Relaxed structures: In0.875Ga0.125As/In0.8125Al0.1875As0.875Sb0.125 on In0.875Al0.125As(001)

Each layer is strained to the substrate's lattice, and an alloy is one quasirandom cell.

Bulk In0.8125Al0.1875As0.875Sb0.125, strained in its (001) plane (3 Al, 14 As, 13 In and 2 Sb atoms), relaxed in r2SCAN+rVV10:
32
Lattice="8.5334 0 0 0 8.5334 0 0 0 12.1756" pbc="T T T"
In 0.029 4.323 0.81
In 4.237 4.306 0.781
In 0.016 8.477 0.788
In 4.249 8.493 0.759
As 2.151 4.354 2.345
As 6.381 4.357 2.318
As 6.38 8.441 2.315
As 2.151 8.451 2.343
Al 2.231 6.39 3.701
Al 6.294 6.4 3.71
In 2.136 2.148 3.781
In 6.395 2.13 3.804
Sb 0.007 6.382 5.132
As 4.25 6.377 5.127
As 0.025 2.159 5.326
As 4.24 2.15 5.327
In 4.158 8.475 6.739
In 0.121 0.029 6.826
In 4.24 4.317 6.825
In 0.021 4.247 6.912
Sb 6.383 0.011 8.366
As 6.378 4.261 8.373
As 2.152 4.362 8.463
As 2.161 8.431 8.465
In 2.145 2.133 9.916
Al 2.137 6.392 9.892
In 6.39 2.22 10.008
In 6.403 6.318 9.973
As 0.121 6.385 11.349
As 4.15 6.385 11.346
As 0.022 2.147 11.5
As 4.244 2.147 11.492

A superlattice of the two layers (5 Al, 45 As, 3 Ga, 40 In and 3 Sb atoms), relaxed in r2SCAN:
96
Lattice="8.5334 0 0 0 8.5334 0 0 0 36.3532" pbc="T T T"
Ga 4.27 4.284 0.65
In 4.273 8.502 0.647
In 8.529 0.043 0.737
In 8.532 4.225 0.727
As 2.252 4.258 2.125
As 6.282 4.269 2.121
As 2.159 0.015 2.215
As 6.376 0.004 2.216
In 2.178 2.157 3.743
In 6.355 2.158 3.708
In 2.154 6.382 3.691
In 6.377 6.38 3.697
As 8.512 2.144 5.233
As 4.265 6.4 5.245
As 8.531 6.39 5.205
As 4.287 2.136 5.313
In 4.288 4.296 6.8
In 8.506 4.285 6.769
In 4.287 8.506 6.804
In 8.505 8.515 6.777
As 2.124 4.27 8.267
As 2.134 8.532 8.296
As 6.404 4.366 8.361
As 6.39 8.428 8.389
In 6.383 2.147 9.804
In 2.153 2.152 9.803
In 2.145 6.383 9.809
Ga 6.381 6.377 9.812
As 8.431 6.397 11.206
As 0.002 2.131 11.288
As 4.36 6.307 11.291
As 4.268 2.229 11.369
Ga 4.29 4.28 12.763
In 8.514 4.285 12.771
In 4.286 8.518 12.775
In 8.512 8.51 12.771
As 2.233 4.284 14.181
As 6.301 4.26 14.223
As 6.402 0.011 14.316
As 2.129 8.524 14.278
In 2.139 2.161 15.775
In 6.393 2.158 15.819
In 2.157 6.378 15.783
In 6.377 6.38 15.782
As 4.257 2.133 17.339
As 4.271 6.402 17.331
As 8.529 6.381 17.288
As 0.008 2.153 17.354
In 4.282 4.27 18.854
In 8.518 4.302 18.887
In 4.266 8.532 18.865
In 8.531 8.499 18.859
As 6.38 4.332 20.441
As 2.152 4.35 20.377
As 2.141 8.459 20.41
As 6.388 8.466 20.426
Al 2.232 6.383 21.757
Al 6.291 6.402 21.792
In 6.401 2.127 21.937
In 2.132 2.16 21.851
Sb 0.013 6.378 23.203
As 4.242 6.374 23.204
As 0.042 2.161 23.428
As 4.224 2.151 23.421
In 4.156 8.471 24.825
In 0.13 0.019 24.909
In 4.236 4.319 24.919
In 0.025 4.257 25.001
Sb 6.388 0.014 26.45
As 6.381 4.261 26.466
As 2.148 4.364 26.559
As 2.162 8.429 26.555
In 2.14 2.13 28.007
Al 2.135 6.395 27.983
In 6.396 2.219 28.107
In 6.407 6.323 28.064
As 0.127 6.394 29.448
As 4.146 6.385 29.428
As 0.028 2.138 29.61
As 4.24 2.147 29.58
In 4.219 4.311 31.042
In 4.247 8.488 31.016
In 0.047 4.328 31.079
In 0.025 8.469 31.09
As 6.378 4.372 32.547
As 2.155 4.355 32.643
As 2.18 8.444 32.64
As 6.359 8.429 32.588
In 6.374 2.155 34.018
Al 2.263 6.389 34.014
Al 6.274 6.379 33.978
In 2.16 2.141 34.083
Sb 8.527 6.405 35.377
As 8.516 2.129 35.534
As 4.276 6.301 35.476
As 4.285 2.229 35.623
